Relaxed structures: Si0.5625Ge0.4375/Si0.9375Sn0.0625 on Si0.9375Sn0.0625(110)

Each layer is strained to the substrate's lattice, and an alloy is one quasirandom cell.

Bulk Si0.5625Ge0.4375, strained in its (110) plane (14 Ge and 18 Si atoms), relaxed in r2SCAN+rVV10:
32
Lattice="7.7782 0 0 0 11 0 0 0 7.8166" pbc="T T T"
Si 0.021 0.026 0.97
Ge 3.869 0 0.998
Si 1.908 4.119 0.961
Si 5.87 4.092 0.98
Ge 3.895 5.449 0.97
Si 7.772 5.476 0.999
Si 1.908 9.641 0.959
Ge 5.873 9.61 0.98
Si 3.906 1.402 2.922
Si 7.762 1.352 2.924
Si 5.849 2.724 2.902
Ge 1.931 2.752 2.931
Si 7.761 6.831 2.925
Ge 3.906 6.884 2.924
Si 5.876 8.224 2.931
Ge 1.899 8.254 2.901
Ge 3.899 0.028 4.863
Si 7.771 0.052 4.891
Si 1.907 4.12 4.902
Ge 5.871 4.092 4.882
Si 0.02 5.502 4.865
Ge 3.866 5.477 4.895
Ge 1.908 9.642 4.905
Ge 5.873 9.61 4.883
Si 0.001 1.378 6.846
Ge 3.886 1.434 6.847
Si 1.899 2.779 6.84
Ge 0.003 6.856 6.847
Ge 3.886 6.913 6.849
Si 5.85 8.251 6.84
Si 5.876 2.753 6.867
Si 1.927 8.278 6.868

A superlattice of the two layers (28 Ge, 96 Si and 4 Sn atoms), relaxed in r2SCAN:
128
Lattice="7.7782 0 0 0 11 0 0 0 31.1829" pbc="T T T"
Si 0.018 0.029 0.943
Ge 3.88 5.459 0.936
Si 1.936 9.672 0.937
Ge 3.866 0.072 0.978
Si 1.929 4.085 1.006
Si 5.837 4.054 0.972
Ge 5.84 9.64 1.03
Si 7.771 5.372 1.128
Si 7.758 1.338 2.919
Si 5.839 2.711 2.91
Ge 3.908 6.887 2.909
Ge 1.898 8.258 2.879
Si 3.909 1.394 2.954
Ge 1.938 2.724 2.967
Si 7.757 6.827 2.964
Si 5.875 8.232 2.962
Ge 3.899 0.003 4.879
Si 7.768 0.048 4.897
Si 1.902 4.116 4.919
Ge 5.877 4.092 4.885
Si 0.022 5.51 4.904
Ge 3.865 5.473 4.888
Ge 1.9 9.628 4.906
Ge 5.879 9.598 4.919
Si 0.003 1.374 6.855
Ge 3.885 1.425 6.858
Si 5.876 2.748 6.874
Si 1.9 2.773 6.855
Ge 0.004 6.849 6.885
Ge 3.884 6.904 6.858
Si 5.851 8.24 6.87
Si 1.925 8.272 6.88
Si 0.021 0.023 8.8
Si 1.908 4.108 8.794
Si 5.87 4.081 8.81
Ge 3.894 5.439 8.803
Si 7.773 5.462 8.837
Si 1.908 9.635 8.791
Ge 5.873 9.605 8.818
Ge 3.868 10.996 8.835
Si 5.85 2.717 10.736
Ge 1.897 8.246 10.74
Si 7.764 1.346 10.757
Si 3.906 1.401 10.759
Ge 1.93 2.748 10.766
Si 7.763 6.814 10.757
Ge 3.906 6.873 10.768
Si 5.88 8.21 10.76
Ge 3.903 0.024 12.698
Si 7.767 0.05 12.729
Si 1.91 4.105 12.745
Ge 5.871 4.075 12.724
Si 0.02 5.492 12.698
Ge 1.909 9.64 12.746
Ge 5.873 9.603 12.699
Ge 3.869 5.47 12.752
Ge 3.893 1.391 14.715
Si 7.775 1.365 14.696
Si 1.911 2.749 14.674
Si 5.868 2.747 14.723
Ge 0 6.872 14.656
Ge 3.892 6.901 14.725
Si 1.935 8.275 14.713
Si 5.845 8.277 14.672
Si 1.937 4.126 16.579
Si 5.845 4.131 16.632
Si 0.014 5.475 16.592
Si 3.878 5.46 16.638
Si 1.936 9.624 16.641
Si 5.844 9.624 16.586
Si 0.005 10.996 16.633
Si 3.887 10.961 16.645
Si 5.836 8.133 18.402
Si 0.025 1.413 18.536
Si 3.869 1.411 18.501
Si 5.826 2.734 18.54
Si 1.956 2.773 18.496
Si 0.026 6.842 18.488
Si 3.87 6.841 18.541
Si 1.948 8.245 18.562
Si 7.777 5.393 20.335
Sn 5.814 9.661 20.432
Si 0.119 0.102 20.488
Si 3.777 0.151 20.46
Si 1.967 4.1 20.455
Si 5.812 4.096 20.467
Si 3.89 5.503 20.493
Si 1.975 9.673 20.469
Si 0.02 1.407 22.446
Si 3.872 1.415 22.445
Si 1.943 2.781 22.44
Si 5.837 2.755 22.428
Sn 0.02 6.858 22.41
Si 3.863 6.86 22.447
Si 2.061 8.362 22.424
Si 5.71 8.262 22.529
Si 0.003 0.005 24.367
Si 3.887 0.031 24.383
Si 1.959 4.106 24.381
Si 5.815 4.104 24.383
Si 3.867 5.48 24.365
Si 1.963 9.662 24.382
Si 5.815 9.655 24.386
Si 0.014 5.389 24.467
Si 5.832 8.16 26.199
Si 0.018 1.407 26.29
Si 3.873 1.409 26.285
Si 5.816 2.732 26.306
Si 1.963 2.754 26.286
Si 0.019 6.855 26.283
Si 3.872 6.857 26.277
Si 1.95 8.258 26.296
Si 0.001 5.415 28.135
Si 0.119 0.101 28.247
Si 3.775 0.135 28.232
Si 1.958 4.114 28.222
Si 5.817 4.115 28.222
Si 3.885 5.509 28.225
Si 1.965 9.665 28.22
Sn 5.819 9.655 28.253
Si 0.023 1.416 30.197
Si 3.863 1.452 30.182
Si 1.931 2.807 30.212
Si 5.843 2.757 30.172
Sn 0.028 6.83 30.24
Si 3.856 6.864 30.175
Si 2.051 8.359 30.179
Si 5.718 8.223 30.325
